Relaxed structures: Pnma IrGe(001) on Pca21 HfO2(100)

4 cells of IrGe(001) on 3 of HfO2(100), with [010] along [011]; the film is strained by +0.1% and −4.1% in the plane and +2.1% along its normal. The learned potential PET-MAD placed the film on the substrate, for up to three pairs of terminations. DFT then relaxed up to 6 Å on each side of the interface, with the rest of the substrate held and the rest of the film rigid, and the same atoms of each slab alone.

The strained slab of Pnma IrGe(001) alone (32 Ge and 32 Ir atoms), relaxed in r2SCAN+rVV10:
64
Lattice="5.0147 5.0371 0 -10.0294 5.0371 0 0 0 25.6" pbc="T T F"
Ge -0.006 1.425 6.986
Ge -1.264 7.724 7.004
Ge 2.139 4.308 7.322
Ge -4.125 5.567 7.338
Ir -4.026 3.111 7.888
Ir -1.68 5.462 7.891
Ir -7.78 6.918 7.909
Ir -5.474 9.236 7.915
Ir -2.085 1.347 8.293
Ir 0.073 3.511 8.292
Ir -6.197 4.783 8.305
Ir -3.345 7.645 8.312
Ge 0.432 6.028 9.062
Ge -8.483 4.905 9.184
Ge -5.744 7.192 9.172
Ge -2.147 3.576 9.332
Ge 1.436 2.53 10.165
Ge -4.866 3.755 10.156
Ge 3.905 5.018 10.165
Ge -2.323 6.304 10.159
Ir -7.25 3.667 11.013
Ir 1.524 4.929 10.982
Ir -0.953 2.387 11.064
Ir -4.716 6.163 11.05
Ir -9.117 5.534 11.519
Ir -0.339 6.799 11.509
Ir -6.617 8.069 11.541
Ir -2.86 4.286 11.567
Ge -2.947 1.866 12.386
Ge -0.44 4.384 12.386
Ge -6.709 5.643 12.386
Ge -4.201 8.162 12.386
Ge -0.274 1.684 13.373
Ge 2.233 4.203 13.373
Ge -4.035 5.462 13.373
Ge -1.528 7.981 13.373
Ir -4.119 3.03 14.217
Ir -1.611 5.548 14.217
Ir -7.88 6.807 14.217
Ir -5.372 9.326 14.217
Ir -2.243 1.141 14.741
Ir 0.264 3.66 14.741
Ir -6.004 4.919 14.741
Ir -3.497 7.438 14.741
Ge -2.135 3.554 15.59
Ge -8.404 4.813 15.59
Ge 0.372 6.072 15.59
Ge -5.896 7.332 15.59
Ge 1.423 2.504 16.553
Ge -4.846 3.763 16.553
Ge 3.93 5.022 16.553
Ge -2.338 6.282 16.553
Ir -0.956 2.377 17.411
Ir -7.224 3.636 17.411
Ir 1.552 4.896 17.411
Ir -4.717 6.155 17.411
Ir -2.865 4.294 17.873
Ir -9.133 5.554 17.873
Ir -0.357 6.813 17.873
Ir -6.626 8.072 17.873
Ge -2.996 1.904 18.612
Ge -0.488 4.422 18.612
Ge -6.757 5.682 18.612
Ge -4.249 8.2 18.612
